Relaxed structures from a DFT study of these cases:
- bis(ethylbenzene)molybdenum adsorbed on a full inhibitor layer of butanethiol (bound by BuSH → C4H9S* + ½ H2; 5.6 per nm²) on bare TiN(100)
- the reaction Mo(PhEt)2 → C16H19Mo* + H* (by C-H scission, on the surface's metal atoms; Mo(PhEt)2 = bis(ethylbenzene)molybdenum) at a full inhibitor layer of butanethiol (bound by BuSH → C4H9S* + ½ H2; 5.6 per nm²) on bare TiN(100)
- the reaction [C4H9S]* + Mo(PhEt)2 → [C4H9S]Mo(PhEt)* + PhEt (Mo(PhEt)2 = bis(ethylbenzene)molybdenum) at a full inhibitor layer of butanethiol (bound by BuSH → C4H9S* + ½ H2; 5.6 per nm²) on bare TiN(100)
- the reaction Mo(PhEt)2 → Mo(PhEt)* + PhEt* (Mo(PhEt)2 = bis(ethylbenzene)molybdenum) at a full inhibitor layer of butanethiol (bound by BuSH → C4H9S* + ½ H2; 5.6 per nm²) on bare TiN(100)
- bis(ethylbenzene)molybdenum adsorbed on a full inhibitor layer of butanethiol (bound by BuSH → C4H9S* + ½ H2; 5.6 per nm²), less one molecule per cell, on bare TiN(100)
- the reaction [C4H9S]* + Mo(PhEt)2 → [C4H9S]Mo(PhEt)* + PhEt (Mo(PhEt)2 = bis(ethylbenzene)molybdenum) at a full inhibitor layer of butanethiol (bound by BuSH → C4H9S* + ½ H2; 5.6 per nm²), less one molecule per cell, on bare TiN(100)
- the reaction Mo(PhEt)2 → C16H19Mo* + H* (by C-H scission, on the surface's metal atoms; Mo(PhEt)2 = bis(ethylbenzene)molybdenum) at a full inhibitor layer of butanethiol (bound by BuSH → C4H9S* + ½ H2; 5.6 per nm²), less one molecule per cell, on bare TiN(100)
- the reaction Mo(PhEt)2 → Mo(PhEt)* + PhEt* (Mo(PhEt)2 = bis(ethylbenzene)molybdenum) at a full inhibitor layer of butanethiol (bound by BuSH → C4H9S* + ½ H2; 5.6 per nm²), less one molecule per cell, on bare TiN(100)

They can include metastable forms and reference structures, such as a clean host or a free molecule. Learned potentials proposed many of the starting structures, and made any amorphous part.

A slab (C56H110MoN80S10Ti80), relaxed in r2SCAN+rVV10 with the first 80 atoms held:
337
Lattice="13.3585 0 0 0 13.3585 0 0 0 32.5" pbc="T T F"
N 0 0 6
N 6.679 0 6
Ti 4.676 0.668 6
Ti 11.355 0.668 6
N 2.672 1.336 6
N 9.351 1.336 6
Ti 0.668 2.004 6
Ti 7.347 2.004 6
N 5.343 2.672 6
N 12.023 2.672 6
Ti 3.34 3.34 6
Ti 10.019 3.34 6
N 1.336 4.008 6
N 8.015 4.008 6
Ti 6.011 4.676 6
Ti 12.691 4.676 6
N 4.008 5.343 6
N 10.687 5.343 6
Ti 2.004 6.011 6
Ti 8.683 6.011 6
N 0 6.679 6
N 6.679 6.679 6
Ti 4.676 7.347 6
Ti 11.355 7.347 6
N 2.672 8.015 6
N 9.351 8.015 6
Ti 0.668 8.683 6
Ti 7.347 8.683 6
N 5.343 9.351 6
N 12.023 9.351 6
Ti 3.34 10.019 6
Ti 10.019 10.019 6
N 1.336 10.687 6
N 8.015 10.687 6
Ti 6.011 11.355 6
Ti 12.691 11.355 6
N 4.008 12.023 6
N 10.687 12.023 6
Ti 2.004 12.691 6
Ti 8.683 12.691 6
Ti 0 0 8.112
Ti 6.679 0 8.112
N 4.676 0.668 8.112
N 11.355 0.668 8.112
Ti 2.672 1.336 8.112
Ti 9.351 1.336 8.112
N 0.668 2.004 8.112
N 7.347 2.004 8.112
Ti 5.343 2.672 8.112
Ti 12.023 2.672 8.112
N 3.34 3.34 8.112
N 10.019 3.34 8.112
Ti 1.336 4.008 8.112
Ti 8.015 4.008 8.112
N 6.011 4.676 8.112
N 12.691 4.676 8.112
Ti 4.008 5.343 8.112
Ti 10.687 5.343 8.112
N 2.004 6.011 8.112
N 8.683 6.011 8.112
Ti 0 6.679 8.112
Ti 6.679 6.679 8.112
N 4.676 7.347 8.112
N 11.355 7.347 8.112
Ti 2.672 8.015 8.112
Ti 9.351 8.015 8.112
N 0.668 8.683 8.112
N 7.347 8.683 8.112
Ti 5.343 9.351 8.112
Ti 12.023 9.351 8.112
N 3.34 10.019 8.112
N 10.019 10.019 8.112
Ti 1.336 10.687 8.112
Ti 8.015 10.687 8.112
N 6.011 11.355 8.112
N 12.691 11.355 8.112
Ti 4.008 12.023 8.112
Ti 10.687 12.023 8.112
N 2.004 12.691 8.112
N 8.683 12.691 8.112
Ti 4.662 0.661 10.235
Ti 11.366 0.673 10.223
Ti 0.655 1.997 10.235
Ti 7.358 2.009 10.223
Ti 3.351 3.345 10.224
Ti 10.006 3.333 10.234
Ti 5.998 4.668 10.235
Ti 12.702 4.681 10.224
Ti 1.991 6.004 10.235
Ti 8.694 6.017 10.223
Ti 11.342 7.34 10.235
Ti 4.687 7.353 10.224
Ti 0.68 8.688 10.224
Ti 7.334 8.676 10.235
Ti 3.327 10.012 10.235
Ti 10.03 10.024 10.223
Ti 12.678 11.348 10.235
Ti 6.022 11.36 10.223
Ti 2.015 12.696 10.224
Ti 8.67 12.683 10.235
N 6.673 0.008 10.266
N 2.666 1.344 10.266
N 9.355 1.326 10.268
N 5.347 2.662 10.269
N 12.016 2.68 10.266
N 1.34 3.998 10.268
N 8.009 4.016 10.265
N 10.691 5.334 10.268
N 4.001 5.351 10.266
N 6.683 6.669 10.269
N 13.353 6.687 10.266
N 2.676 8.005 10.269
N 9.345 8.023 10.265
N 12.027 9.341 10.268
N 5.337 9.359 10.266
N 1.33 10.695 10.266
N 8.019 10.677 10.268
N 4.011 12.013 10.269
N 10.681 12.031 10.265
N 0.004 13.349 10.268
N 4.609 0.637 12.293
N 11.413 0.698 12.258
N 0.6 1.972 12.291
N 7.405 2.033 12.259
N 9.951 3.308 12.291
N 3.398 3.369 12.262
N 5.944 4.644 12.293
N 12.748 4.705 12.259
N 1.937 5.98 12.294
N 8.741 6.041 12.257
N 11.288 7.316 12.293
N 4.734 7.377 12.259
N 0.726 8.713 12.259
N 7.281 8.652 12.293
N 3.273 9.988 12.294
N 10.078 10.049 12.257
N 12.624 11.323 12.292
N 6.069 11.384 12.259
N 2.062 12.72 12.259
N 8.616 12.659 12.292
Ti 6.671 0.022 12.373
Ti 9.365 1.312 12.369
Ti 2.662 1.359 12.373
Ti 5.358 2.648 12.369
Ti 12.013 2.695 12.373
Ti 1.35 3.985 12.37
Ti 8.007 4.03 12.373
Ti 10.7 5.321 12.369
Ti 3.999 5.366 12.375
Ti 6.694 6.656 12.369
Ti 13.35 6.702 12.374
Ti 2.686 7.992 12.37
Ti 9.343 8.038 12.373
Ti 12.038 9.327 12.369
Ti 5.334 9.374 12.374
Ti 1.327 10.71 12.373
Ti 8.03 10.663 12.369
Ti 4.022 12 12.37
Ti 10.678 12.045 12.373
Ti 0.014 13.335 12.369
S 10.274 0.076 14.516
S 6.269 1.411 14.518
S 2.243 2.751 14.519
S 11.601 4.089 14.515
S 7.608 5.421 14.515
S 3.601 6.759 14.521
S 12.948 8.089 14.519
S 8.944 9.428 14.514
S 4.934 10.771 14.521
S 0.919 12.101 14.516
H 0.051 1.942 15.142
H 12.092 11.289 15.15
H 4.088 0.589 15.153
H 9.419 3.275 15.162
H 5.428 4.609 15.17
H 1.421 5.947 15.176
H 10.766 7.275 15.166
H 6.765 8.61 15.156
H 2.751 9.961 15.169
H 8.094 12.618 15.166
C 5.036 0.747 15.679
C 1 2.086 15.671
C 10.374 3.417 15.679
C 6.386 4.748 15.684
C 2.378 6.09 15.69
C 11.721 7.418 15.684
C 7.719 8.753 15.675
C 3.705 10.108 15.688
C 13.045 11.43 15.672
C 9.051 12.759 15.681
H 1.35 1.098 15.977
H 10.73 2.428 15.976
H 6.742 3.758 15.977
H 2.734 5.102 15.99
H 12.077 6.429 15.983
H 8.076 7.763 15.971
H 4.06 9.121 15.995
H 0.039 10.44 15.971
H 9.408 11.769 15.976
H 5.395 13.124 15.998
H 4.448 2.635 16.505
H 0.386 3.951 16.535
H 3.116 11.983 16.547
H 8.463 1.264 16.565
H 9.783 5.281 16.561
H 5.803 6.612 16.568
H 1.794 7.96 16.566
H 11.134 9.286 16.561
H 7.121 10.613 16.562
H 12.447 13.292 16.553
C 8.889 0.309 16.889
C 4.85 1.681 16.863
C 0.823 3.005 16.87
C 10.209 4.327 16.887
C 6.228 5.658 16.892
C 2.215 7.005 16.895
C 11.555 8.331 16.89
C 7.548 9.658 16.885
C 3.532 11.029 16.886
C 12.875 12.339 16.879
H 9.879 0.53 17.305
H 5.829 1.896 17.308
H 1.809 3.243 17.283
H 11.199 4.549 17.304
H 7.219 5.876 17.307
H 3.205 7.223 17.315
H 12.544 8.548 17.311
H 8.534 9.879 17.311
H 4.517 11.247 17.317
H 0.505 12.564 17.297
H 2.958 0.865 17.483
H 5.682 8.805 17.526
H 1.652 10.205 17.523
H 12.323 2.164 17.553
H 8.343 3.496 17.559
H 4.363 4.826 17.561
H 0.343 6.184 17.56
H 9.683 7.507 17.554
H 11.005 11.518 17.557
H 7.026 12.829 17.564
C 3.929 1.106 17.932
C 13.315 2.39 17.963
C 9.335 3.71 17.972
C 5.354 5.04 17.977
C 1.335 6.394 17.978
C 10.674 7.718 17.972
C 6.666 9.028 17.956
C 2.634 10.425 17.959
C 12.003 11.718 17.963
C 8.017 13.053 17.977
H 7.092 8.063 18.249
H 12.417 10.743 18.241
H 4.34 0.155 18.29
H 0.384 1.427 18.265
H 9.755 2.74 18.262
H 5.775 4.072 18.269
H 1.749 5.424 18.274
H 11.089 6.748 18.267
H 3.046 9.46 18.274
H 8.442 12.09 18.28
H 3.305 3.005 18.785
H 7.423 1.551 18.932
H 12.774 4.267 18.917
H 10.108 9.576 18.95
H 6.061 10.869 18.939
H 2.061 12.301 18.897
H 11.468 0.21 18.974
H 8.773 5.564 18.958
H 4.783 6.893 18.961
H 0.771 8.253 18.953
C 3.728 2.051 19.109
C 7.872 0.59 19.2
C 13.173 3.286 19.187
C 9.2 4.59 19.208
C 5.211 5.919 19.213
C 1.195 7.279 19.21
C 10.533 8.602 19.205
C 6.497 9.899 19.192
C 2.459 11.322 19.178
C 11.891 12.587 19.208
H 4.681 2.273 19.597
H 8.846 0.801 19.652
H 0.782 3.449 19.669
H 10.174 4.769 19.67
H 6.183 6.099 19.681
H 2.169 7.458 19.675
H 11.506 8.782 19.67
H 7.458 10.092 19.678
H 3.412 11.491 19.688
H 12.876 12.754 19.652
H 3.054 1.624 19.856
H 12.499 2.846 19.926
H 5.844 9.415 19.924
H 1.769 10.876 19.899
H 7.245 0.126 19.965
H 8.555 4.124 19.958
H 4.561 5.451 19.958
H 0.546 6.819 19.959
H 9.885 8.139 19.953
H 11.257 12.122 19.967
H 4.725 0.323 20.897
H 6.637 2.619 20.962
H 5.243 11.264 21.227
H 1.493 13.324 21.208
H 12.632 1.08 21.543
H 6.224 4.147 21.748
C 5.192 13.352 21.818
C 6.423 3.089 21.924
H 4.338 2.529 21.991
C 5.486 11.977 22.003
C 1.274 0.479 22.148
H 1.686 1.49 22.063
H 1.876 11.167 22.337
C 13.12 0.554 22.365
H 12.687 12.912 22.429
H 7.323 3.005 22.537
C 5.233 2.409 22.606
C 5.486 0.945 22.831
C 6.074 11.535 23.211
C 2.148 11.711 23.234
H 12.888 1.079 23.294
C 1.95 13.117 23.279
H 6.275 10.482 23.362
H 5.028 2.891 23.566
Mo 4.154 12.665 23.715
C 6.073 0.486 24.04
C 6.361 12.469 24.235
H 2.872 9.95 24.28
C 2.715 11.02 24.336
C 2.341 0.461 24.45
H 2.212 1.537 24.489
H 6.284 1.198 24.83
H 6.787 12.133 25.173
C 3.086 11.732 25.503
C 2.905 13.135 25.558
H 3.531 11.209 26.34
H 3.206 0.328 26.44

A slab (C56H110MoN80S10Ti80), relaxed in r2SCAN+rVV10 with the first 80 atoms held:
337
Lattice="13.3585 0 0 0 13.3585 0 0 0 32.5" pbc="T T F"
N 0 0 6
N 6.679 0 6
Ti 4.676 0.668 6
Ti 11.355 0.668 6
N 2.672 1.336 6
N 9.351 1.336 6
Ti 0.668 2.004 6
Ti 7.347 2.004 6
N 5.343 2.672 6
N 12.023 2.672 6
Ti 3.34 3.34 6
Ti 10.019 3.34 6
N 1.336 4.008 6
N 8.015 4.008 6
Ti 6.011 4.676 6
Ti 12.691 4.676 6
N 4.008 5.343 6
N 10.687 5.343 6
Ti 2.004 6.011 6
Ti 8.683 6.011 6
N 0 6.679 6
N 6.679 6.679 6
Ti 4.676 7.347 6
Ti 11.355 7.347 6
N 2.672 8.015 6
N 9.351 8.015 6
Ti 0.668 8.683 6
Ti 7.347 8.683 6
N 5.343 9.351 6
N 12.023 9.351 6
Ti 3.34 10.019 6
Ti 10.019 10.019 6
N 1.336 10.687 6
N 8.015 10.687 6
Ti 6.011 11.355 6
Ti 12.691 11.355 6
N 4.008 12.023 6
N 10.687 12.023 6
Ti 2.004 12.691 6
Ti 8.683 12.691 6
Ti 0 0 8.112
Ti 6.679 0 8.112
N 4.676 0.668 8.112
N 11.355 0.668 8.112
Ti 2.672 1.336 8.112
Ti 9.351 1.336 8.112
N 0.668 2.004 8.112
N 7.347 2.004 8.112
Ti 5.343 2.672 8.112
Ti 12.023 2.672 8.112
N 3.34 3.34 8.112
N 10.019 3.34 8.112
Ti 1.336 4.008 8.112
Ti 8.015 4.008 8.112
N 6.011 4.676 8.112
N 12.691 4.676 8.112
Ti 4.008 5.343 8.112
Ti 10.687 5.343 8.112
N 2.004 6.011 8.112
N 8.683 6.011 8.112
Ti 0 6.679 8.112
Ti 6.679 6.679 8.112
N 4.676 7.347 8.112
N 11.355 7.347 8.112
Ti 2.672 8.015 8.112
Ti 9.351 8.015 8.112
N 0.668 8.683 8.112
N 7.347 8.683 8.112
Ti 5.343 9.351 8.112
Ti 12.023 9.351 8.112
N 3.34 10.019 8.112
N 10.019 10.019 8.112
Ti 1.336 10.687 8.112
Ti 8.015 10.687 8.112
N 6.011 11.355 8.112
N 12.691 11.355 8.112
Ti 4.008 12.023 8.112
Ti 10.687 12.023 8.112
N 2.004 12.691 8.112
N 8.683 12.691 8.112
Ti 4.662 0.661 10.235
Ti 11.366 0.673 10.223
Ti 0.655 1.997 10.235
Ti 7.358 2.009 10.223
Ti 3.351 3.345 10.224
Ti 10.006 3.333 10.234
Ti 5.998 4.668 10.235
Ti 12.702 4.681 10.224
Ti 1.991 6.004 10.235
Ti 8.694 6.017 10.223
Ti 11.342 7.34 10.235
Ti 4.687 7.353 10.224
Ti 0.68 8.688 10.224
Ti 7.334 8.676 10.235
Ti 3.327 10.012 10.235
Ti 10.031 10.024 10.223
Ti 12.678 11.348 10.235
Ti 6.022 11.36 10.223
Ti 2.015 12.696 10.224
Ti 8.67 12.683 10.235
N 6.673 0.008 10.266
N 2.666 1.344 10.266
N 9.355 1.326 10.268
N 5.347 2.662 10.269
N 12.016 2.68 10.265
N 1.34 3.998 10.268
N 8.009 4.016 10.265
N 10.691 5.334 10.268
N 4.001 5.351 10.266
N 6.683 6.669 10.269
N 13.353 6.687 10.266
N 2.676 8.005 10.269
N 9.345 8.023 10.265
N 12.027 9.341 10.268
N 5.337 9.359 10.266
N 1.33 10.695 10.266
N 8.019 10.677 10.268
N 4.011 12.013 10.269
N 10.681 12.031 10.265
N 0.004 13.349 10.268
N 4.609 0.637 12.294
N 11.413 0.698 12.258
N 0.6 1.972 12.291
N 7.405 2.033 12.259
N 9.951 3.308 12.291
N 3.398 3.369 12.262
N 5.945 4.644 12.293
N 12.748 4.705 12.259
N 1.938 5.98 12.294
N 8.741 6.041 12.257
N 11.288 7.316 12.293
N 4.734 7.377 12.259
N 0.726 8.713 12.259
N 7.281 8.652 12.294
N 3.273 9.988 12.294
N 10.078 10.049 12.257
N 12.624 11.323 12.292
N 6.069 11.384 12.259
N 2.062 12.72 12.259
N 8.616 12.659 12.292
Ti 6.671 0.022 12.373
Ti 9.365 1.312 12.369
Ti 2.662 1.359 12.374
Ti 5.358 2.648 12.369
Ti 12.013 2.695 12.373
Ti 1.35 3.985 12.37
Ti 8.007 4.03 12.373
Ti 10.701 5.321 12.369
Ti 3.999 5.366 12.375
Ti 6.694 6.656 12.369
Ti 13.35 6.702 12.374
Ti 2.686 7.992 12.37
Ti 9.343 8.038 12.373
Ti 12.038 9.327 12.369
Ti 5.334 9.375 12.374
Ti 1.327 10.71 12.373
Ti 8.03 10.663 12.369
Ti 4.022 12 12.37
Ti 10.678 12.045 12.373
Ti 0.014 13.335 12.369
S 10.276 0.076 14.515
S 6.27 1.411 14.518
S 2.242 2.751 14.519
S 11.601 4.089 14.515
S 7.608 5.422 14.515
S 3.601 6.76 14.521
S 12.948 8.09 14.519
S 8.945 9.429 14.515
S 4.934 10.771 14.521
S 0.921 12.101 14.516
H 0.05 1.942 15.141
H 4.089 0.589 15.153
H 9.419 3.275 15.162
H 5.429 4.611 15.171
H 1.422 5.949 15.177
H 10.767 7.276 15.167
H 6.765 8.611 15.158
H 2.752 9.961 15.172
H 12.095 11.287 15.152
H 8.097 12.617 15.166
C 5.037 0.748 15.68
C 0.999 2.087 15.67
C 10.375 3.417 15.679
C 6.387 4.75 15.684
C 2.379 6.091 15.691
C 11.722 7.419 15.685
C 7.72 8.754 15.677
C 3.706 10.109 15.69
C 13.048 11.429 15.674
C 9.054 12.758 15.681
H 1.349 1.098 15.977
H 10.73 2.428 15.976
H 6.743 3.76 15.978
H 2.734 5.103 15.99
H 12.078 6.43 15.983
H 8.076 7.765 15.973
H 4.062 9.123 15.998
H 0.043 10.439 15.973
H 9.411 11.769 15.975
H 5.397 13.126 16.001
H 4.449 2.637 16.503
H 0.382 3.951 16.534
H 3.115 11.983 16.549
H 8.464 1.263 16.566
H 9.784 5.282 16.56
H 5.805 6.615 16.569
H 1.796 7.961 16.567
H 11.136 9.286 16.562
H 7.123 10.615 16.563
H 12.449 13.292 16.555
C 8.892 0.309 16.889
C 4.85 1.684 16.863
C 0.821 3.006 16.869
C 10.21 4.328 16.886
C 6.23 5.66 16.893
C 2.217 7.005 16.896
C 11.557 8.331 16.89
C 7.55 9.66 16.886
C 3.534 11.031 16.888
C 12.878 12.339 16.881
H 9.883 0.531 17.304
H 5.829 1.899 17.308
H 1.807 3.246 17.281
H 11.2 4.55 17.303
H 7.222 5.878 17.307
H 3.207 7.223 17.316
H 12.546 8.548 17.312
H 8.537 9.881 17.31
H 4.52 11.252 17.315
H 0.508 12.563 17.299
H 2.958 0.867 17.481
H 5.685 8.808 17.532
H 1.659 10.202 17.534
H 12.323 2.163 17.555
H 8.344 3.498 17.56
H 4.365 4.829 17.563
H 0.344 6.185 17.562
H 9.684 7.507 17.553
H 11.008 11.517 17.558
H 7.032 12.824 17.566
C 3.927 1.11 17.931
C 13.314 2.391 17.963
C 9.337 3.711 17.973
C 5.357 5.043 17.979
C 1.336 6.394 17.979
C 10.675 7.718 17.972
C 6.67 9.031 17.959
C 2.642 10.426 17.965
C 12.006 11.717 17.965
C 8.023 13.051 17.979
H 12.42 10.742 18.242
H 4.339 0.16 18.292
H 0.385 1.428 18.265
H 9.756 2.741 18.262
H 5.778 4.075 18.27
H 1.749 5.424 18.274
H 11.09 6.748 18.267
H 7.097 8.066 18.252
H 3.058 9.463 18.28
H 8.451 12.089 18.281
H 3.3 3.01 18.779
H 7.425 1.548 18.931
H 12.771 4.267 18.918
H 6.064 10.873 18.942
H 2.059 12.298 18.903
H 11.472 0.209 18.976
H 8.776 5.566 18.958
H 4.786 6.895 18.963
H 0.774 8.253 18.955
H 10.11 9.576 18.95
C 3.724 2.058 19.105
C 7.877 0.589 19.201
C 13.172 3.287 19.187
C 9.203 4.591 19.208
C 5.215 5.922 19.214
C 1.198 7.279 19.212
C 10.534 8.602 19.205
C 6.504 9.904 19.195
C 2.471 11.325 19.183
C 11.893 12.586 19.21
H 4.676 2.282 19.595
H 8.85 0.803 19.651
H 0.783 3.451 19.668
H 10.179 4.771 19.669
H 6.188 6.102 19.68
H 2.172 7.457 19.676
H 11.507 8.781 19.671
H 7.465 10.099 19.678
H 3.428 11.507 19.681
H 12.878 12.752 19.656
H 3.048 1.632 19.852
H 12.501 2.846 19.928
H 5.854 9.42 19.929
H 1.796 10.874 19.915
H 7.252 0.124 19.967
H 8.559 4.126 19.959
H 4.567 5.454 19.961
H 0.549 6.818 19.96
H 9.886 8.139 19.953
H 11.258 12.121 19.967
H 4.713 0.338 20.893
H 6.648 2.619 20.919
H 5.201 11.273 21.228
H 1.491 13.302 21.223
H 12.631 1.066 21.54
H 6.271 4.151 21.716
C 5.188 0.006 21.809
C 6.458 3.089 21.886
H 1.688 1.493 22.032
H 4.368 2.554 21.987
C 5.464 11.987 21.997
C 1.278 0.485 22.149
C 13.125 0.565 22.373
H 1.856 11.176 22.425
H 7.368 2.991 22.482
H 12.694 12.925 22.469
C 5.272 2.424 22.588
C 5.51 0.958 22.814
C 6.063 11.541 23.198
H 12.898 1.116 23.288
H 6.254 10.486 23.35
C 2.148 11.749 23.298
C 1.962 13.157 23.297
H 5.087 2.91 23.55
Mo 4.167 12.704 23.726
C 6.108 0.496 24.016
C 6.378 12.476 24.214
C 2.371 0.538 24.439
H 2.25 1.615 24.443
H 2.866 10.019 24.397
C 2.723 11.092 24.416
H 6.341 1.209 24.799
H 6.817 12.138 25.145
C 3.112 11.84 25.554
C 2.941 13.245 25.563
H 3.253 0.465 26.424
H 3.56 11.342 26.404
